Relaxed crystal structures

TlCoF5 (C2/c), relaxed in r2SCAN:
{"group": "C2/c", "cell": {"a": 8.922, "b": 6.585, "c": 7.521, "beta": 114.47}, "sites": [["Tl", "4e", 0, 0.4486, 0.25], ["Co", "4a", 0, 0, 0], ["F", "4e", 0, 0.1015, 0.25], ["F", "8f", 0.018, 0.3047, 0.9688], ["F", "8f", 0.2412, 0.0376, 0.6277]]}

Mg2MnF6 (P-31m), relaxed in r2SCAN:
{"group": "P-31m", "cell": {"a": 5.123, "c": 4.534}, "sites": [["Mg", "2c", "1/3", "2/3", 0], ["Mn", "1b", 0, 0, 0.5], ["F", "6k", 0.3448, 0, 0.2321]]}

Mg2MnF6 (P42/mnm), relaxed in r2SCAN:
{"group": "P4_2/mnm", "cell": {"a": 4.712, "c": 9.38}, "sites": [["Mn", "2a", 0, 0, 0], ["Mg", "4e", 0, 0, 0.3328], ["F", "4f", 0.3129, 0.3129, 0], ["F", "8j", 0.2982, 0.2982, 0.3247]]}

SrAg3F6 (P21/c), relaxed in r2SCAN:
{"group": "P2_1/n", "cell": {"a": 5.858, "b": 6.052, "c": 8.979, "beta": 87.34}, "sites": [["Ag", "2a", 0, 0, 0], ["Sr", "2d", 0, 0, 0.5], ["Ag", "4e", 0.5224, 0.942, 0.258], ["F", "4e", 0.1515, 0.0992, 0.2563], ["F", "4e", 0.7158, 0.1881, 0.0868], ["F", "4e", 0.1724, 0.2894, 0.9237]]}
